Relaxed structures: Im-3m Nb(110) on R-3m RbNdSe2(10-14)

16 cells of Nb(110) on 3 of RbNdSe2(10-14), with [1-10] along [20-2-1]; the film is strained by +0.7% and −1.1% in the plane and +0.2% along its normal. The learned potential PET-MAD placed the film on the substrate, for up to three pairs of terminations. DFT then relaxed up to 6 Å on each side of the interface, with the rest of the substrate held and the rest of the film rigid, and the same atoms of each slab alone.

The interface (Nb80Nd18Rb18Se36), relaxed in r2SCAN+rVV10:
152
Lattice="0 9.3783 0 -13.0316 0 0 0 0 43.2" pbc="T T F"
Se -13.029 1.818 7.416
Se -8.685 1.818 7.416
Se -4.341 1.818 7.416
Rb -10.854 8.514 7.457
Rb -6.51 8.514 7.457
Rb -2.166 8.514 7.457
Nd -10.86 3.738 7.794
Nd -6.516 3.738 7.794
Nd -2.172 3.738 7.794
Se -8.688 5.84 7.8
Se -4.344 5.84 7.8
Se 0 5.84 7.8
Se -10.86 3.883 10.709
Se -6.516 3.883 10.709
Se -2.172 3.883 10.709
Rb -13.03 1.235 10.816
Rb -8.686 1.235 10.816
Rb -4.342 1.235 10.816
Nd -8.689 5.985 10.801
Nd -4.345 5.985 10.801
Nd -0.001 5.985 10.801
Se -10.862 8.018 10.997
Se -6.519 8.018 10.997
Se -2.175 8.018 10.997
Se -8.688 6 13.858
Se -4.344 6 13.858
Se 0 6 13.858
Rb -10.86 3.342 14.056
Rb -6.516 3.342 14.056
Rb -2.172 3.342 14.056
Nd -10.86 8.031 14.056
Nd -6.516 8.031 14.056
Nd -2.172 8.031 14.056
Se -8.688 0.685 14.254
Se -4.344 0.685 14.254
Se 0 0.685 14.254
Se -10.86 8.011 17.037
Se -6.516 8.011 17.037
Se -2.172 8.011 17.037
Nd -8.688 0.665 17.235
Nd -4.344 0.665 17.235
Nd 0 0.665 17.235
Rb -8.688 5.354 17.235
Rb -4.344 5.354 17.235
Rb 0 5.354 17.235
Se -10.86 2.697 17.433
Se -6.516 2.697 17.433
Se -2.172 2.697 17.433
Se -13.029 0.694 20.176
Se -8.713 0.689 20.21
Se -4.312 0.689 20.209
Nd -10.834 2.724 20.311
Nd -2.189 2.724 20.312
Rb -6.512 7.345 20.371
Nd -6.511 2.75 20.518
Rb -10.824 7.38 20.458
Rb -2.2 7.381 20.459
Se -13.027 4.716 20.577
Se -8.748 4.707 20.759
Se -4.274 4.708 20.757
Rb -13.014 0.049 23.268
Rb -8.675 0.036 23.429
Rb -4.33 0.036 23.429
Se -6.504 2.591 23.465
Nd -13.017 4.772 23.518
Se -6.502 6.841 23.616
Nd -8.596 4.717 23.87
Nd -4.411 4.715 23.869
Se -1.95 2.714 24.248
Se -11.054 2.713 24.252
Se -11.082 6.834 24.377
Se -1.919 6.836 24.376
Nb -6.5 2.408 26.221
Nb -13.017 2.391 26.332
Nb -6.5 7.024 26.253
Nb -11.303 4.715 26.365
Nb -1.698 4.714 26.363
Nb -13.016 7.042 26.401
Nb -11.368 0.015 26.475
Nb -1.633 0.013 26.475
Nb -9.69 2.346 26.539
Nb -3.31 2.345 26.536
Nb -9.648 7.069 26.587
Nb -3.353 7.067 26.585
Nb -8.128 0.033 26.715
Nb -4.872 0.032 26.714
Nb -8.113 4.698 26.811
Nb -4.887 4.695 26.809
Nb -13.014 0.035 28.698
Nb -11.394 2.369 28.748
Nb -1.603 2.368 28.747
Nb -13.015 4.704 28.673
Nb -9.8 0.034 28.832
Nb -6.498 0.028 28.837
Nb -3.196 0.033 28.831
Nb -8.094 2.352 28.831
Nb -4.902 2.351 28.83
Nb -9.815 4.702 28.84
Nb -3.181 4.7 28.839
Nb -11.384 7.059 28.762
Nb -1.613 7.059 28.762
Nb -6.498 4.708 28.923
Nb -8.09 7.073 28.857
Nb -4.906 7.072 28.857
Nb -11.384 0.024 31.13
Nb -8.126 0.024 31.13
Nb -4.869 0.024 31.13
Nb -1.611 0.024 31.13
Nb -13.013 2.368 31.13
Nb -9.755 2.368 31.13
Nb -6.497 2.368 31.13
Nb -3.24 2.368 31.13
Nb -11.384 4.713 31.13
Nb -8.126 4.713 31.13
Nb -4.869 4.713 31.13
Nb -1.611 4.713 31.13
Nb -13.013 7.058 31.13
Nb -9.755 7.058 31.13
Nb -6.497 7.058 31.13
Nb -3.24 7.058 31.13
Nb -13.016 0.026 33.477
Nb -9.758 0.026 33.477
Nb -6.5 0.026 33.477
Nb -3.242 0.026 33.477
Nb -11.387 2.371 33.477
Nb -8.129 2.371 33.477
Nb -4.871 2.371 33.477
Nb -1.614 2.371 33.477
Nb -13.016 4.715 33.477
Nb -9.758 4.715 33.477
Nb -6.5 4.715 33.477
Nb -3.242 4.715 33.477
Nb -11.387 7.06 33.477
Nb -8.129 7.06 33.477
Nb -4.871 7.06 33.477
Nb -1.614 7.06 33.477
Nb -11.394 0.026 35.707
Nb -8.136 0.026 35.707
Nb -4.878 0.026 35.707
Nb -1.62 0.026 35.707
Nb -13.023 2.37 35.707
Nb -9.765 2.37 35.707
Nb -6.507 2.37 35.707
Nb -3.249 2.37 35.707
Nb -11.394 4.715 35.707
Nb -8.136 4.715 35.707
Nb -4.878 4.715 35.707
Nb -1.62 4.715 35.707
Nb -13.023 7.059 35.707
Nb -9.765 7.059 35.707
Nb -6.507 7.059 35.707
Nb -3.249 7.059 35.707

The strained slab of Im-3m Nb(110) alone (Nb80), relaxed in r2SCAN+rVV10:
80
Lattice="0 9.3783 0 -13.0316 0 0 0 0 22.4" pbc="T T F"
Nb -11.397 0.04 6.626
Nb -8.139 0.043 6.625
Nb -4.882 0.043 6.627
Nb -1.623 0.042 6.625
Nb -13.026 2.382 6.625
Nb -9.767 2.385 6.629
Nb -6.509 2.389 6.628
Nb -3.25 2.384 6.624
Nb -11.398 4.729 6.627
Nb -8.14 4.733 6.628
Nb -4.88 4.735 6.629
Nb -1.621 4.731 6.625
Nb -13.026 7.072 6.627
Nb -9.769 7.072 6.626
Nb -6.511 7.078 6.626
Nb -3.256 7.076 6.626
Nb -13.008 0.04 8.854
Nb -9.752 0.042 8.855
Nb -6.494 0.044 8.855
Nb -3.236 0.043 8.854
Nb -11.38 2.385 8.856
Nb -8.123 2.387 8.855
Nb -4.864 2.388 8.856
Nb -1.608 2.385 8.853
Nb -13.01 4.73 8.855
Nb -9.752 4.731 8.856
Nb -6.494 4.733 8.855
Nb -3.236 4.731 8.855
Nb -11.381 7.075 8.854
Nb -8.123 7.077 8.854
Nb -4.865 7.077 8.855
Nb -1.608 7.075 8.854
Nb -11.369 0.04 11.199
Nb -8.111 0.04 11.199
Nb -4.853 0.04 11.199
Nb -1.595 0.04 11.199
Nb -12.998 2.384 11.199
Nb -9.74 2.384 11.199
Nb -6.482 2.384 11.199
Nb -3.224 2.384 11.199
Nb -11.369 4.729 11.199
Nb -8.111 4.729 11.199
Nb -4.853 4.729 11.199
Nb -1.595 4.729 11.199
Nb -12.998 7.074 11.199
Nb -9.74 7.074 11.199
Nb -6.482 7.074 11.199
Nb -3.224 7.074 11.199
Nb -13.001 0.042 13.547
Nb -9.743 0.042 13.547
Nb -6.485 0.042 13.547
Nb -3.227 0.042 13.547
Nb -11.372 2.387 13.547
Nb -8.114 2.387 13.547
Nb -4.856 2.387 13.547
Nb -1.598 2.387 13.547
Nb -13.001 4.731 13.547
Nb -9.743 4.731 13.547
Nb -6.485 4.731 13.547
Nb -3.227 4.731 13.547
Nb -11.372 7.076 13.547
Nb -8.114 7.076 13.547
Nb -4.856 7.076 13.547
Nb -1.598 7.076 13.547
Nb -11.379 0.042 15.776
Nb -8.121 0.042 15.776
Nb -4.863 0.042 15.776
Nb -1.605 0.042 15.776
Nb -13.008 2.386 15.776
Nb -9.75 2.386 15.776
Nb -6.492 2.386 15.776
Nb -3.234 2.386 15.776
Nb -11.379 4.731 15.776
Nb -8.121 4.731 15.776
Nb -4.863 4.731 15.776
Nb -1.605 4.731 15.776
Nb -13.008 7.075 15.776
Nb -9.75 7.075 15.776
Nb -6.492 7.075 15.776
Nb -3.234 7.075 15.776
